Relaxed structures from a DFT study of an interstitial N2 molecule in amorphous In2O3

They can include metastable forms and reference structures, such as a clean host or a free molecule. Learned potentials proposed many of the starting structures, and made any amorphous part.

A periodic cell (In72N2O108), relaxed in r2SCAN:
182
Lattice="13.4625 0 0 0 13.4625 0 0 0 13.4625" pbc="T T T"
In 5.345 3.271 0.025
O 4.006 8.353 0.083
O 11.702 6.873 0.204
In 0.639 2.934 0.257
O 7.253 7.145 0.315
O 12.46 9.52 0.274
In 6.964 0.005 0.445
O 3.122 11.346 0.394
O 9.507 4.68 0.548
O 1.056 7.121 0.688
In 4.892 10.31 0.743
In 8.395 10.685 0.814
In 12.438 0.12 0.855
O 5.386 1.288 0.886
O 10.89 1.657 0.943
O 12.536 4.181 0.866
In 5.313 6.664 0.85
O 8.187 1.638 1.146
O 0.296 11.931 1.096
In 10.812 8.382 1.272
O 6.556 4.221 1.446
O 2.418 3.362 1.481
O 2.952 0.363 1.607
O 3.412 6.218 1.642
In 8.142 5.832 1.652
O 5.761 12.039 1.694
In 12.896 6.044 1.764
In 2.604 8.183 1.885
O 8.375 12.442 1.86
O 0.02 1.755 1.982
In 2.147 11.9 2.229
In 9.678 0.476 2.329
In 12.948 10.172 2.297
In 11.704 2.936 2.488
O 1.562 9.881 2.477
O 9.607 7.179 2.551
O 4.601 9.199 2.56
In 7.765 2.937 2.712
O 7.754 9.809 2.748
O 10.672 10.045 2.652
In 4.766 0.289 2.762
O 6.232 6.49 2.809
O 12.653 8.014 2.791
In 1.941 1.768 2.888
O 11.522 13.084 2.866
In 2.739 4.788 2.972
O 0.874 5.694 3.24
O 9.756 2.239 3.482
O 11.826 4.855 3.465
In 6.335 8.407 3.531
O 8.323 4.849 3.587
In 7.045 11.688 3.554
O 1.312 13.332 3.634
O 3.672 11.806 3.721
O 6.495 0.223 3.844
O 6.249 2.953 4.066
O 2.55 7.956 4.093
In 9.509 8.732 4.074
O 3.602 1.305 4.307
O 12.916 11.159 4.263
In 10.813 11.547 4.281
O 1.826 3.346 4.365
In 6.269 5.022 4.437
In 10.093 5.58 4.356
In 0.477 7.628 4.378
In 12.963 0.148 4.499
O 12.418 2.236 4.511
O 4.126 4.954 4.511
In 3.809 9.771 4.526
O 8.858 12.332 4.513
In 0.042 4.365 4.811
O 7.793 7.979 4.977
O 5.896 10.587 5.142
O 10.696 7.3 5.244
In 2.787 12.976 5.204
O 5.009 8.014 5.288
In 6.665 1.496 5.496
O 10.183 10.053 5.633
In 10.605 2 5.662
In 3.392 6.592 5.659
O 11.302 13.23 5.747
O 1.111 6.194 5.79
In 3.28 2.994 5.876
O 10.331 4.189 5.985
O 2.446 10.385 6.029
O 13.243 8.711 6.107
O 8.566 2.001 6.211
In 0.33 10.761 6.158
O 0.912 12.827 6.24
O 6.803 4.708 6.464
In 6.668 8.767 6.527
In 8.633 12.231 6.523
O 5.062 2.238 6.74
O 13.096 4.084 6.756
In 11.17 8.596 6.803
O 6.744 13.266 6.822
O 3.899 12.85 6.982
O 1.943 1.922 7.132
O 3.746 4.829 7.142
In 8.578 3.917 7.212
In 5.623 11.493 7.188
O 7.637 10.57 7.447
O 2.921 7.519 7.464
In 11.492 5.038 7.625
In 0.692 7.213 7.609
O 11.518 1.722 7.692
O 4.949 9.628 7.876
In 11.783 13.034 7.917
In 5.49 3.975 8.019
In 2.875 9.625 7.952
O 12.706 11.063 7.968
In 2.012 13.383 8.045
In 0.123 2.523 8.057
O 12.099 7.014 8.064
O 9.916 12.134 8.076
O 9.567 5.573 8.198
O 6.956 7.685 8.224
In 5.192 0.685 8.285
O 10.078 8.715 8.609
O 0.129 0.33 8.853
O 1.154 5.593 8.903
In 3.142 5.96 8.923
O 1.157 8.855 8.851
N 8.227 0.316 8.953
O 8.969 2.895 9.01
In 9.115 10.463 9.117
O 2.23 11.419 9.079
O 5.936 2.271 9.303
O 12.222 3.911 9.283
O 5.532 12.226 9.279
O 6.881 4.843 9.397
In 8.207 6.515 9.378
O 3.408 0.724 9.485
In 5.789 8.676 9.647
In 10.788 2.499 9.82
In 0.244 10.433 9.787
N 7.879 13.208 9.824
O 4.074 4.33 9.897
In 11.257 7.58 9.954
O 1.017 2.629 10.075
O 4.284 7.213 10.174
O 7.546 9.775 10.436
In 3.744 12.131 10.436
O 11.337 0.639 10.518
In 3.068 2.572 10.474
In 7.53 2.849 10.457
In 0.285 4.73 10.547
O 10.057 11.277 10.8
In 0.022 0.472 10.915
O 6.809 7.179 10.938
O 12.293 9.098 10.929
O 4.545 10.044 10.879
In 5.593 5.441 11.036
O 9.57 6.949 11.126
O 12.413 6.248 11.192
O 13.158 11.797 11.326
In 6.508 11.305 11.397
O 10.548 3.607 11.637
O 1.825 6.906 11.551
In 3.199 8.504 11.551
O 8.625 1.479 11.749
O 2.241 13.004 11.721
In 9.803 13.166 11.696
O 1.43 9.613 11.76
O 6.698 3.852 12.014
O 5.162 12.708 12.108
In 8.014 8.298 12.193
In 11.42 10.615 12.232
O 1.368 4.212 12.268
O 3.814 2.277 12.353
In 10.756 5.49 12.433
In 0.027 7.921 12.394
O 8.016 12.241 12.608
O 0.09 1.144 12.815
In 1.287 11.406 12.75
O 4.519 5.299 12.867
In 3.685 0.335 13.124
In 9.465 2.732 13.217
In 2.436 5.726 13.166
O 9.585 9.333 13.239
O 6.689 9.937 13.161
O 10.952 12.414 13.303

A periodic cell (In72N2O108), relaxed in HSE06:
182
Lattice="13.4625 0 0 0 13.4625 0 0 0 13.4625" pbc="T T T"
In 5.363 3.265 0.003
O 4.011 8.351 0.104
O 11.696 6.856 0.22
In 0.625 2.94 0.266
O 7.23 7.131 0.302
O 12.43 9.515 0.273
O 3.131 11.325 0.416
In 6.99 0.002 0.51
O 9.472 4.7 0.479
O 1.049 7.122 0.693
In 12.463 0.117 0.849
In 4.888 10.305 0.793
In 8.37 10.673 0.847
O 5.403 1.28 0.874
In 5.301 6.652 0.852
O 10.921 1.661 0.957
O 12.56 4.168 0.951
O 8.225 1.641 1.129
O 0.303 11.919 1.073
In 10.796 8.38 1.253
O 6.57 4.206 1.424
O 2.394 3.354 1.503
O 2.969 0.35 1.597
In 8.144 5.837 1.632
O 3.4 6.21 1.634
O 5.772 12.04 1.71
In 12.902 6.05 1.778
In 2.596 8.176 1.888
O 8.401 12.438 1.886
O 0.033 1.727 1.976
In 2.137 11.892 2.224
In 9.709 0.48 2.311
In 12.939 10.152 2.297
O 1.547 9.872 2.448
In 11.741 2.913 2.528
O 9.591 7.192 2.525
O 4.598 9.192 2.583
In 7.796 2.945 2.682
O 7.711 9.819 2.75
O 10.671 10.018 2.658
In 4.76 0.276 2.759
O 6.235 6.481 2.804
O 12.662 8.004 2.81
In 1.944 1.757 2.881
O 11.517 13.056 2.862
In 2.729 4.787 2.971
O 0.877 5.698 3.254
O 9.763 2.23 3.47
O 11.842 4.833 3.51
In 6.326 8.39 3.536
O 8.336 4.853 3.559
In 7.047 11.683 3.589
O 1.304 13.325 3.621
O 3.643 11.789 3.723
O 6.467 0.203 3.859
O 6.294 2.938 4.04
O 2.547 7.962 4.09
In 9.516 8.697 4.071
O 3.584 1.296 4.284
O 12.907 11.146 4.262
In 10.801 11.523 4.289
O 1.829 3.348 4.371
In 6.265 4.99 4.411
In 10.098 5.525 4.371
In 0.489 7.634 4.386
In 12.956 0.116 4.485
O 12.415 2.195 4.517
O 4.13 4.99 4.489
In 3.809 9.773 4.538
O 8.848 12.281 4.561
In 0.064 4.385 4.834
O 7.777 8.032 4.979
O 5.875 10.61 5.171
In 2.775 12.98 5.188
O 10.646 7.252 5.253
O 5.004 8.034 5.295
In 6.673 1.497 5.486
O 10.22 10 5.607
In 10.619 1.981 5.675
In 3.396 6.604 5.653
O 11.309 13.212 5.742
O 1.112 6.208 5.798
In 3.251 2.976 5.891
O 10.329 4.157 6.003
O 2.427 10.349 6.03
O 13.226 8.703 6.106
O 8.577 1.981 6.213
In 0.322 10.752 6.157
O 0.92 12.812 6.227
O 6.816 4.671 6.434
In 6.663 8.804 6.53
In 8.608 12.267 6.561
O 5.048 2.242 6.704
O 13.084 4.089 6.763
In 11.158 8.55 6.786
O 6.731 13.283 6.818
O 3.873 12.864 6.958
O 1.914 1.917 7.125
O 3.747 4.818 7.131
In 8.581 3.897 7.211
In 5.606 11.512 7.192
O 2.923 7.508 7.462
O 7.633 10.596 7.465
In 11.475 5.03 7.637
In 0.688 7.215 7.614
O 11.532 1.704 7.689
In 2.878 9.62 7.943
O 4.945 9.64 7.884
In 11.788 13.034 7.903
In 5.493 3.977 7.988
O 12.742 11.104 7.973
In 1.997 13.38 8.038
In 0.113 2.525 8.062
O 12.094 7 8.066
O 9.909 12.157 8.09
O 9.546 5.585 8.164
O 6.985 7.737 8.227
In 5.156 0.703 8.257
O 10.128 8.762 8.609
O 1.15 8.877 8.815
O 0.134 0.344 8.873
O 1.161 5.639 8.939
In 3.15 5.956 8.911
N 8.169 0.323 9.017
O 8.994 2.946 9.034
In 9.115 10.473 9.125
O 2.241 11.421 9.075
O 5.974 2.277 9.23
O 5.485 12.263 9.228
O 12.208 3.909 9.28
O 6.856 4.862 9.372
In 8.194 6.51 9.356
O 3.39 0.752 9.467
In 5.793 8.683 9.646
In 0.264 10.442 9.778
N 7.822 13.162 9.841
In 10.789 2.506 9.861
O 4.069 4.327 9.885
In 11.271 7.61 9.951
O 1.029 2.689 10.055
O 4.287 7.214 10.168
In 7.521 2.846 10.434
In 3.75 12.142 10.418
O 11.334 0.649 10.535
In 3.058 2.579 10.473
In 0.268 4.737 10.542
O 7.538 9.795 10.458
O 10.047 11.278 10.821
In 13.452 0.451 10.924
O 6.817 7.176 10.925
O 12.313 9.111 10.933
O 4.56 10.036 10.876
In 5.58 5.447 11.019
O 9.576 6.958 11.096
O 12.417 6.275 11.188
O 13.183 11.789 11.323
In 6.496 11.278 11.465
O 1.846 6.939 11.582
In 3.224 8.513 11.571
O 8.697 1.523 11.71
O 10.661 3.616 11.675
O 2.268 12.994 11.732
In 9.8 13.166 11.703
O 1.451 9.618 11.766
O 6.661 3.84 11.963
O 5.139 12.695 12.066
In 7.999 8.291 12.194
In 11.443 10.635 12.224
O 3.821 2.276 12.344
O 1.315 4.25 12.296
In 10.741 5.529 12.405
In 0.043 7.931 12.396
O 8.001 12.266 12.636
In 1.321 11.407 12.746
O 0.094 1.158 12.802
O 4.518 5.302 12.861
In 3.706 0.338 13.116
In 9.534 2.736 13.21
In 2.433 5.735 13.163
O 6.672 9.941 13.196
O 9.541 9.327 13.257
O 10.984 12.435 13.276
